Relaxed structures from a DFT study of Ag on Al's site at the 1/2⟨110⟩ edge dislocation in Al (Fm-3m)

They can include metastable forms and reference structures, such as a clean host or a free molecule. Learned potentials proposed many of the starting structures, and made any amorphous part.

The defect in the dipole's cell (AgAl743), relaxed in PBEsol with the first 504 atoms held:
744
Lattice="44.2214 0 0 0.0733 27.8419 2.4589 0 0 9.8355" pbc="T T T"
Al 5.705 1.381 0.748
Al 17.616 1.38 0.744
Al 8.663 1.494 0.717
Al 11.652 1.538 0.703
Al 14.649 1.497 0.713
Al 29.39 0.795 0.841
Al 26.454 0.918 0.82
Al 23.516 1.069 0.798
Al 44.054 1.094 0.795
Al 2.763 1.239 0.775
Al 20.571 1.227 0.774
Al 29.549 7.71 0.784
Al 32.38 7.662 0.786
Al 35.214 7.672 0.785
Al 38.047 7.735 0.78
Al 26.724 7.805 0.781
Al 40.875 7.838 0.775
Al 23.913 7.932 0.781
Al 43.688 7.966 0.775
Al 2.254 8.104 0.787
Al 21.132 8.079 0.795
Al 18.395 8.247 0.841
Al 4.997 8.258 0.827
Al 7.69 8.405 0.917
Al 15.707 8.394 0.939
Al 10.361 8.413 1.019
Al 13.035 8.398 1.031
Al 7.086 3.719 1.524
Al 16.238 3.718 1.517
Al 10.112 3.793 1.476
Al 13.195 3.79 1.47
Al 33.798 3.027 1.644
Al 27.994 3.139 1.628
Al 30.898 3.052 1.641
Al 36.697 3.073 1.636
Al 39.597 3.172 1.621
Al 25.085 3.265 1.61
Al 42.499 3.298 1.605
Al 1.188 3.435 1.587
Al 22.164 3.411 1.589
Al 4.118 3.578 1.564
Al 19.221 3.568 1.561
Al 30.992 10.008 1.591
Al 28.193 10.083 1.593
Al 25.406 10.202 1.598
Al 0.751 10.38 1.605
Al 22.637 10.352 1.61
Al 3.505 10.539 1.625
Al 19.889 10.521 1.634
Al 25.61 17.272 1.602
Al 22.864 17.443 1.628
Al 20.097 17.596 1.641
Al 6.101 17.719 1.649
Al 17.312 17.719 1.646
Al 8.904 17.8 1.65
Al 11.71 17.828 1.65
Al 14.514 17.8 1.649
Al 6.241 10.697 1.658
Al 17.155 10.689 1.668
Al 8.977 10.79 1.696
Al 11.7 10.8 1.716
Al 14.421 10.78 1.704
Al 11.655 6.036 2.095
Al 8.524 6.027 2.199
Al 14.783 6.018 2.173
Al 5.454 5.922 2.335
Al 17.883 5.912 2.322
Al 32.364 5.342 2.441
Al 29.497 5.393 2.436
Al 35.23 5.352 2.439
Al 38.097 5.42 2.431
Al 26.625 5.492 2.425
Al 40.967 5.527 2.42
Al 23.745 5.62 2.411
Al 43.842 5.652 2.407
Al 2.512 5.784 2.388
Al 20.845 5.761 2.386
Al 26.855 12.482 2.41
Al 24.095 12.63 2.425
Al 21.346 12.799 2.448
Al 24.37 19.717 2.442
Al 22.008 26.727 2.445
Al 4.394 26.88 2.424
Al 19.069 26.879 2.423
Al 7.321 27.003 2.404
Al 16.133 27.007 2.401
Al 4.802 12.976 2.467
Al 18.598 12.964 2.473
Al 7.563 13.094 2.491
Al 10.326 13.146 2.512
Al 13.083 13.143 2.515
Al 15.841 13.085 2.497
Al 21.592 19.866 2.459
Al 18.784 19.995 2.46
Al 7.463 20.091 2.46
Al 10.297 20.148 2.455
Al 13.13 20.15 2.454
Al 15.961 20.096 2.456
Al 27.911 26.417 2.5
Al 24.955 26.569 2.469
Al 22.045 1.147 3.245
Al 1.297 1.166 3.244
Al 4.233 1.311 3.221
Al 19.095 1.305 3.219
Al 7.181 1.444 3.191
Al 16.135 1.446 3.186
Al 10.153 1.526 3.166
Al 13.155 1.528 3.164
Al 30.964 7.679 3.245
Al 33.797 7.66 3.245
Al 36.631 7.697 3.241
Al 28.135 7.753 3.241
Al 39.463 7.782 3.236
Al 25.316 7.866 3.239
Al 42.284 7.9 3.233
Al 0.865 8.034 3.237
Al 22.517 8.003 3.244
Al 25.527 14.91 3.235
Al 30.859 0.752 3.307
Al 27.922 0.852 3.29
Al 24.986 0.992 3.268
Al 3.632 8.179 3.261
Al 19.757 8.16 3.271
Al 6.349 8.34 3.325
Al 17.047 8.333 3.343
Al 22.78 15.08 3.26
Al 20.027 15.244 3.281
Al 6.145 15.385 3.292
Al 17.263 15.379 3.293
Al 8.927 15.467 3.3
Al 11.709 15.494 3.305
Al 14.488 15.464 3.302
Al 26.151 21.96 3.344
Al 23.22 22.108 3.301
Al 20.329 22.245 3.282
Al 5.983 22.359 3.272
Al 8.851 22.444 3.263
Al 14.583 22.448 3.261
Al 17.453 22.364 3.269
Al 11.717 22.477 3.258
Al 9.027 8.428 3.433
Al 11.697 8.394 3.499
Al 14.37 8.41 3.452
Al 11.652 3.796 3.923
Al 2.65 3.506 4.036
Al 20.697 3.488 4.035
Al 17.735 3.647 4
Al 5.596 3.651 4.005
Al 8.59 3.769 3.958
Al 14.726 3.768 3.95
Al 32.348 3.03 4.102
Al 35.247 3.042 4.1
Al 29.447 3.089 4.094
Al 38.147 3.118 4.088
Al 26.541 3.199 4.078
Al 41.047 3.233 4.072
Al 23.627 3.337 4.059
Al 43.952 3.366 4.055
Al 29.592 10.04 4.051
Al 26.798 10.138 4.054
Al 24.019 10.274 4.062
Al 21.261 10.434 4.079
Al 2.13 10.458 4.072
Al 4.874 10.62 4.099
Al 18.521 10.609 4.109
Al 15.787 10.747 4.146
Al 7.609 10.757 4.136
Al 24.239 17.359 4.075
Al 21.483 17.522 4.095
Al 18.706 17.662 4.103
Al 7.502 17.765 4.108
Al 10.307 17.821 4.109
Al 13.113 17.821 4.108
Al 15.914 17.766 4.107
Al 24.828 24.307 4.126
Al 21.895 24.46 4.102
Al 4.472 24.598 4.084
Al 18.979 24.6 4.082
Al 7.372 24.71 4.068
Al 16.072 24.715 4.065
Al 10.271 24.779 4.057
Al 13.17 24.782 4.056
Al 10.341 10.801 4.169
Al 13.059 10.794 4.173
Al 10.096 6.039 4.586
Al 13.213 6.032 4.57
Al 6.968 5.985 4.738
Al 16.353 5.978 4.715
Al 19.376 5.836 4.822
Al 3.973 5.853 4.828
Al 11.724 27.094 4.846
Al 33.797 5.339 4.899
Al 28.062 5.438 4.89
Al 30.931 5.361 4.898
Al 36.663 5.38 4.894
Al 39.532 5.47 4.885
Al 25.187 5.554 4.878
Al 42.403 5.588 4.873
Al 1.063 5.718 4.858
Al 22.299 5.689 4.859
Al 28.239 12.423 4.863
Al 25.473 12.552 4.875
Al 22.72 12.714 4.894
Al 3.424 12.899 4.914
Al 19.973 12.884 4.919
Al 6.181 13.042 4.938
Al 17.221 13.032 4.944
Al 25.742 19.634 4.881
Al 22.986 19.793 4.912
Al 20.191 19.933 4.919
Al 6.047 20.046 4.921
Al 17.374 20.05 4.917
Al 8.88 20.126 4.916
Al 14.546 20.129 4.914
Al 11.713 20.156 4.913
Al 26.432 26.49 4.943
Al 23.481 26.648 4.915
Al 2.931 26.811 4.892
Al 20.538 26.804 4.893
Al 5.857 26.946 4.872
Al 17.601 26.947 4.871
Al 8.787 27.05 4.854
Al 14.664 27.054 4.852
Al 8.945 13.128 4.961
Al 14.462 13.121 4.967
Al 11.705 13.151 4.976
Al 8.663 1.494 5.635
Al 11.652 1.538 5.621
Al 14.649 1.497 5.631
Al 26.454 0.919 5.738
Al 23.516 1.069 5.716
Al 44.054 1.094 5.713
Al 2.763 1.239 5.692
Al 20.571 1.227 5.692
Al 5.705 1.381 5.666
Al 17.616 1.38 5.662
Al 29.549 7.71 5.702
Al 32.38 7.662 5.704
Al 35.214 7.672 5.702
Al 38.047 7.735 5.698
Al 26.724 7.805 5.698
Al 40.875 7.838 5.693
Al 23.913 7.932 5.698
Al 43.688 7.966 5.693
Al 2.254 8.104 5.704
Al 21.132 8.079 5.712
Al 4.997 8.258 5.745
Al 26.903 14.833 5.681
Al 24.154 14.994 5.707
Al 21.405 15.164 5.73
Al 4.758 15.325 5.746
Al 18.647 15.317 5.747
Al 21.772 22.178 5.749
Al 18.89 22.308 5.734
Al 7.418 22.407 5.726
Al 16.018 22.412 5.723
Al 10.284 22.468 5.719
Al 13.15 22.47 5.718
Al 29.39 0.795 5.759
Al 18.395 8.247 5.759
Al 7.69 8.405 5.835
Al 7.536 15.433 5.756
Al 15.876 15.428 5.757
Al 10.318 15.488 5.762
Al 13.099 15.486 5.763
Al 24.678 22.036 5.776
Al 10.361 8.413 5.937
Al 13.035 8.397 5.948
Al 15.707 8.394 5.856
Al 7.086 3.719 6.442
Al 16.238 3.718 6.435
Al 10.112 3.792 6.393
Al 13.195 3.789 6.388
Al 27.994 3.139 6.546
Al 39.597 3.172 6.539
Al 25.085 3.265 6.528
Al 42.499 3.298 6.522
Al 1.188 3.435 6.505
Al 22.164 3.411 6.507
Al 4.118 3.578 6.481
Al 19.221 3.568 6.479
Al 30.992 10.008 6.509
Al 28.193 10.083 6.511
Al 25.406 10.202 6.516
Al 0.751 10.38 6.522
Al 22.637 10.352 6.528
Al 3.505 10.539 6.543
Al 25.61 17.272 6.52
Al 22.864 17.443 6.545
Al 20.435 24.532 6.55
Al 5.922 24.658 6.534
Al 17.525 24.662 6.532
Al 8.822 24.752 6.52
Al 11.72 24.79 6.514
Al 14.621 24.756 6.518
Al 33.798 3.027 6.561
Al 30.898 3.052 6.558
Al 36.697 3.073 6.554
Al 19.889 10.521 6.552
Al 6.241 10.697 6.576
Al 17.155 10.689 6.586
Al 8.977 10.79 6.614
Al 11.7 10.8 6.634
Al 14.421 10.78 6.622
Al 20.097 17.596 6.559
Al 6.101 17.719 6.567
Al 17.312 17.719 6.564
Al 8.904 17.8 6.567
Al 11.71 17.828 6.567
Al 14.514 17.8 6.566
Al 26.307 24.227 6.601
Al 23.359 24.385 6.572
Al 11.655 6.036 7.013
Al 8.525 6.027 7.116
Al 14.782 6.018 7.09
Al 17.883 5.912 7.24
Al 38.097 5.42 7.349
Al 26.625 5.492 7.343
Al 40.967 5.527 7.338
Al 23.745 5.62 7.328
Al 43.842 5.652 7.325
Al 2.512 5.784 7.306
Al 20.845 5.761 7.304
Al 5.454 5.922 7.253
Al 26.855 12.481 7.327
Al 24.095 12.63 7.343
Al 4.394 26.88 7.342
Al 19.069 26.879 7.341
Al 7.321 27.003 7.321
Al 16.133 27.007 7.319
Al 10.255 27.081 7.307
Al 13.195 27.084 7.307
Al 32.364 5.342 7.358
Al 29.497 5.393 7.354
Al 35.23 5.352 7.356
Al 21.346 12.799 7.365
Al 4.802 12.976 7.385
Al 18.598 12.964 7.391
Al 7.563 13.094 7.408
Al 10.326 13.146 7.43
Al 13.083 13.143 7.433
Al 15.841 13.085 7.415
Al 24.37 19.717 7.36
Al 21.592 19.866 7.376
Al 18.784 19.995 7.377
Al 7.463 20.091 7.377
Al 10.297 20.148 7.373
Al 13.13 20.15 7.372
Al 15.961 20.096 7.374
Al 27.911 26.417 7.418
Al 24.955 26.569 7.387
Al 22.008 26.727 7.363
Al 4.233 1.311 8.139
Al 19.095 1.305 8.136
Al 7.181 1.444 8.108
Al 16.135 1.446 8.104
Al 10.153 1.526 8.083
Al 13.154 1.528 8.081
Al 30.859 0.752 8.224
Al 27.922 0.852 8.207
Al 24.986 0.992 8.185
Al 22.045 1.147 8.163
Al 1.297 1.166 8.161
Al 30.964 7.68 8.162
Al 33.797 7.66 8.162
Al 36.631 7.697 8.159
Al 28.135 7.753 8.158
Al 39.463 7.782 8.153
Al 25.316 7.866 8.156
Al 42.284 7.9 8.15
Al 0.865 8.034 8.155
Al 22.518 8.003 8.161
Al 3.632 8.179 8.178
Al 19.757 8.159 8.188
Al 6.349 8.34 8.242
Al 25.527 14.91 8.153
Al 22.78 15.08 8.178
Al 20.027 15.244 8.198
Al 6.145 15.385 8.21
Al 17.263 15.379 8.211
Al 8.927 15.467 8.218
Al 11.709 15.494 8.223
Al 14.488 15.464 8.22
Al 23.22 22.108 8.219
Al 20.329 22.245 8.2
Al 5.983 22.359 8.19
Al 8.851 22.444 8.18
Al 14.583 22.448 8.178
Al 17.453 22.364 8.187
Al 11.717 22.477 8.176
Al 17.047 8.334 8.26
Al 26.151 21.96 8.262
Al 9.026 8.428 8.35
Al 11.697 8.394 8.416
Al 14.37 8.41 8.369
Al 11.652 3.796 8.841
Al 17.735 3.647 8.917
Al 5.597 3.651 8.922
Al 8.59 3.769 8.875
Al 14.726 3.768 8.867
Al 32.348 3.03 9.02
Al 35.247 3.042 9.017
Al 29.447 3.089 9.011
Al 38.147 3.118 9.005
Al 26.541 3.199 8.996
Al 41.047 3.233 8.989
Al 23.627 3.337 8.976
Al 43.952 3.366 8.972
Al 2.649 3.506 8.953
Al 20.697 3.488 8.953
Al 29.592 10.04 8.968
Al 26.798 10.138 8.971
Al 24.019 10.274 8.979
Al 21.261 10.434 8.996
Al 2.13 10.458 8.99
Al 4.874 10.62 9.017
Al 18.522 10.609 9.026
Al 24.239 17.359 8.993
Al 21.483 17.522 9.012
Al 18.706 17.662 9.021
Al 7.502 17.765 9.025
Al 10.307 17.821 9.026
Al 13.113 17.821 9.025
Al 15.914 17.766 9.024
Al 24.828 24.307 9.044
Al 21.895 24.46 9.019
Al 4.472 24.598 9.001
Al 18.979 24.6 8.999
Al 7.372 24.71 8.985
Al 16.072 24.715 8.983
Al 10.271 24.779 8.975
Al 13.17 24.782 8.974
Al 15.787 10.747 9.063
Al 7.609 10.757 9.053
Al 10.341 10.801 9.086
Al 13.059 10.794 9.09
Al 10.095 6.039 9.503
Al 13.213 6.032 9.488
Al 16.352 5.978 9.631
Al 19.376 5.836 9.739
Al 3.973 5.853 9.745
Al 6.968 5.985 9.654
Al 33.797 5.339 9.816
Al 28.062 5.438 9.807
Al 30.931 5.361 9.815
Al 36.663 5.38 9.811
Al 39.532 5.47 9.802
Al 25.187 5.554 9.795
Al 42.403 5.588 9.79
Al 1.063 5.718 9.775
Al 22.299 5.689 9.777
Al 28.239 12.423 9.78
Al 25.473 12.552 9.792
Al 22.72 12.714 9.812
Al 3.424 12.899 9.832
Al 19.973 12.884 9.837
Al 25.742 19.634 9.798
Al 22.986 19.793 9.829
Al 20.191 19.933 9.836
Al 6.047 20.046 9.838
Al 17.374 20.05 9.834
Al 8.88 20.126 9.833
Al 14.546 20.129 9.831
Al 11.713 20.156 9.83
Al 23.481 26.648 9.833
Al 2.931 26.811 9.81
Al 20.538 26.804 9.81
Al 5.857 26.946 9.79
Al 17.601 26.948 9.788
Al 8.787 27.05 9.771
Al 11.724 27.094 9.764
Al 14.664 27.054 9.77
Al 6.181 13.042 9.855
Al 17.221 13.032 9.861
Al 8.945 13.128 9.878
Al 14.462 13.122 9.884
Al 11.705 13.151 9.893
Al 26.432 26.49 9.86
Al 26.903 14.833 10.599
Al 24.154 14.994 10.624
Al 21.405 15.164 10.648
Al 7.418 22.407 10.643
Al 16.018 22.412 10.64
Al 10.284 22.468 10.636
Al 13.15 22.47 10.635
Al 4.758 15.325 10.664
Al 18.647 15.317 10.664
Al 7.536 15.433 10.673
Al 15.876 15.428 10.674
Al 10.318 15.488 10.68
Al 13.099 15.486 10.681
Al 24.677 22.036 10.693
Al 21.772 22.178 10.667
Al 18.89 22.308 10.651
Al 17.525 24.662 11.449
Al 8.822 24.751 11.437
Al 11.72 24.79 11.431
Al 14.621 24.756 11.435
Al 26.307 24.227 11.519
Al 23.359 24.385 11.489
Al 20.435 24.532 11.468
Al 5.922 24.658 11.452
Al 10.255 27.081 12.225
Al 13.195 27.084 12.224
Al 35.269 0.74 0.848
Al 38.2 0.826 0.832
Al 41.127 0.951 0.812
Al 32.329 0.728 0.852
Al 31.078 17.03 1.533
Al 33.803 17.021 1.531
Al 33.796 9.988 1.59
Al 36.602 10.022 1.59
Al 39.405 10.107 1.591
Al 42.198 10.233 1.594
Al 36.52 17.019 1.553
Al 28.344 17.11 1.568
Al 39.262 17.119 1.587
Al 41.992 17.301 1.62
Al 0.531 17.455 1.635
Al 3.307 17.599 1.646
Al 32.458 19.418 2.207
Al 35.141 19.415 2.231
Al 29.786 19.411 2.291
Ag 37.813 19.412 2.335
Al 32.404 12.326 2.394
Al 35.185 12.33 2.398
Al 29.627 12.377 2.399
Al 37.968 12.391 2.405
Al 40.745 12.504 2.414
Al 43.512 12.657 2.426
Al 2.047 12.819 2.445
Al 27.101 19.546 2.39
Al 40.497 19.582 2.419
Al 1.469 26.74 2.443
Al 43.253 19.733 2.454
Al 1.819 19.867 2.465
Al 4.635 19.992 2.464
Al 30.879 26.31 2.528
Al 33.876 26.279 2.536
Al 36.866 26.325 2.518
Al 39.816 26.448 2.485
Al 42.761 26.596 2.462
Al 31.04 14.688 3.189
Al 33.797 14.667 3.183
Al 36.557 14.694 3.202
Al 28.281 14.768 3.21
Al 39.32 14.784 3.225
Al 42.077 14.935 3.245
Al 33.801 0.722 3.311
Al 36.736 0.776 3.301
Al 39.665 0.885 3.281
Al 42.591 1.022 3.263
Al 0.611 15.099 3.265
Al 3.373 15.254 3.281
Al 41.545 21.979 3.318
Al 0.236 22.116 3.297
Al 3.113 22.243 3.282
Al 38.574 21.833 3.398
Al 29.19 21.824 3.464
Al 32.32 21.782 3.592
Al 35.389 21.792 3.595
Al 32.393 9.991 4.05
Al 35.198 9.998 4.049
Al 38.004 10.058 4.049
Al 32.439 17.02 3.986
Al 35.155 17.015 3.997
Al 29.712 17.058 4.008
Al 37.89 17.058 4.039
Al 26.977 17.185 4.044
Al 40.805 10.167 4.051
Al 43.588 10.305 4.057
Al 40.631 17.208 4.067
Al 43.372 17.379 4.088
Al 1.916 17.53 4.101
Al 4.702 17.663 4.107
Al 39.933 24.183 4.143
Al 42.874 24.326 4.118
Al 1.57 24.467 4.099
Al 30.809 24.041 4.212
Al 33.866 24.032 4.239
Al 36.945 24.046 4.185
Al 27.793 24.15 4.164
Al 31.124 19.405 4.699
Al 33.804 19.421 4.657
Al 36.471 19.398 4.735
Al 28.447 19.462 4.804
Al 31.015 12.345 4.855
Al 33.794 12.323 4.853
Al 36.577 12.353 4.86
Al 39.358 12.441 4.869
Al 42.13 12.58 4.878
Al 0.669 12.738 4.894
Al 39.154 19.481 4.859
Al 41.866 19.656 4.897
Al 0.42 19.802 4.922
Al 3.224 19.932 4.923
Al 41.291 26.52 4.93
Al 44.225 26.666 4.91
Al 32.369 26.288 4.998
Al 35.377 26.293 4.987
Al 29.39 26.356 4.975
Al 38.342 26.383 4.96
Al 32.417 14.67 5.642
Al 41.128 0.952 5.73
Al 29.66 14.72 5.657
Al 35.176 14.674 5.651
Al 37.939 14.726 5.678
Al 40.7 14.858 5.696
Al 43.454 15.018 5.715
Al 1.991 15.179 5.732
Al 1.677 22.18 5.748
Al 4.549 22.304 5.736
Al 32.329 0.727 5.769
Al 35.269 0.739 5.766
Al 38.2 0.824 5.75
Al 27.65 21.884 5.85
Al 40.07 21.905 5.805
Al 43.006 22.045 5.76
Al 37.03 21.793 5.938
Al 30.764 21.792 6.004
Al 33.859 21.776 6.075
Al 33.795 17.014 6.445
Al 33.795 9.988 6.508
Al 36.602 10.022 6.508
Al 39.406 10.108 6.509
Al 42.199 10.233 6.512
Al 31.076 17.03 6.453
Al 36.521 17.036 6.468
Al 28.343 17.109 6.485
Al 39.259 17.135 6.51
Al 41.998 17.299 6.537
Al 0.531 17.455 6.554
Al 3.308 17.599 6.563
Al 29.294 24.082 6.646
Al 38.444 24.11 6.624
Al 41.409 24.254 6.585
Al 0.115 24.397 6.566
Al 3.022 24.535 6.551
Al 32.339 24.026 6.698
Al 35.422 24.017 6.667
Al 32.454 19.417 7.126
Al 35.126 19.395 7.143
Al 29.783 19.412 7.208
Al 32.404 12.327 7.312
Al 35.185 12.33 7.315
Al 29.627 12.377 7.318
Al 37.968 12.39 7.324
Al 40.746 12.505 7.332
Al 43.511 12.659 7.343
Al 37.804 19.423 7.256
Al 27.1 19.545 7.308
Al 40.507 19.579 7.343
Al 2.047 12.819 7.362
Al 43.253 19.73 7.373
Al 1.822 19.867 7.382
Al 4.634 19.992 7.382
Al 30.877 26.31 7.449
Al 36.862 26.328 7.435
Al 39.819 26.45 7.403
Al 42.76 26.595 7.377
Al 1.468 26.739 7.359
Al 33.879 26.276 7.454
Al 31.038 14.688 8.107
Al 33.794 14.664 8.1
Al 36.556 14.691 8.123
Al 28.279 14.768 8.128
Al 39.323 14.784 8.147
Al 33.797 0.723 8.229
Al 36.736 0.776 8.22
Al 39.665 0.886 8.199
Al 42.592 1.023 8.18
Al 42.078 14.939 8.164
Al 0.612 15.1 8.183
Al 3.373 15.255 8.198
Al 41.561 21.984 8.231
Al 0.237 22.116 8.212
Al 3.114 22.243 8.201
Al 38.57 21.841 8.331
Al 29.188 21.825 8.379
Al 32.333 21.777 8.526
Al 35.455 21.768 8.475
Al 32.441 17.019 8.905
Al 35.158 17.009 8.917
Al 29.711 17.058 8.925
Al 37.891 17.064 8.944
Al 32.393 9.991 8.967
Al 35.199 9.999 8.967
Al 38.005 10.059 8.967
Al 40.804 10.167 8.968
Al 43.588 10.305 8.975
Al 26.976 17.184 8.962
Al 40.623 17.218 8.987
Al 43.368 17.38 9.008
Al 1.917 17.529 9.018
Al 4.702 17.663 9.025
Al 42.878 24.331 9.033
Al 1.57 24.468 9.017
Al 30.808 24.037 9.132
Al 36.94 24.056 9.108
Al 27.793 24.15 9.081
Al 39.935 24.184 9.06
Al 33.894 24.014 9.151
Al 31.122 19.405 9.615
Al 33.799 19.417 9.584
Al 36.46 19.376 9.639
Al 28.446 19.462 9.721
Al 31.015 12.345 9.773
Al 33.793 12.321 9.771
Al 36.577 12.352 9.778
Al 39.357 12.44 9.786
Al 42.131 12.578 9.795
Al 0.669 12.739 9.812
Al 39.144 19.502 9.763
Al 41.864 19.663 9.823
Al 0.419 19.8 9.837
Al 3.224 19.932 9.842
Al 41.293 26.522 9.849
Al 44.227 26.668 9.827
Al 32.376 26.281 9.911
Al 35.374 26.295 9.909
Al 29.391 26.355 9.893
Al 38.343 26.383 9.88
Al 29.659 14.719 10.575
Al 32.418 14.671 10.56
Al 35.172 14.664 10.567
Al 37.939 14.728 10.593
Al 40.703 14.849 10.611
Al 43.455 15.019 10.633
Al 1.992 15.178 10.651
Al 40.106 21.92 10.714
Al 43.016 22.053 10.68
Al 1.678 22.179 10.665
Al 4.55 22.304 10.654
Al 27.651 21.884 10.767
Al 30.757 21.79 10.92
Al 37.01 21.788 10.859
Al 33.894 21.774 10.982
Al 38.444 24.093 11.54
Al 41.413 24.26 11.507
Al 0.115 24.399 11.484
Al 3.022 24.534 11.468
Al 32.343 24.021 11.605
Al 35.422 24.024 11.601
Al 29.292 24.083 11.565
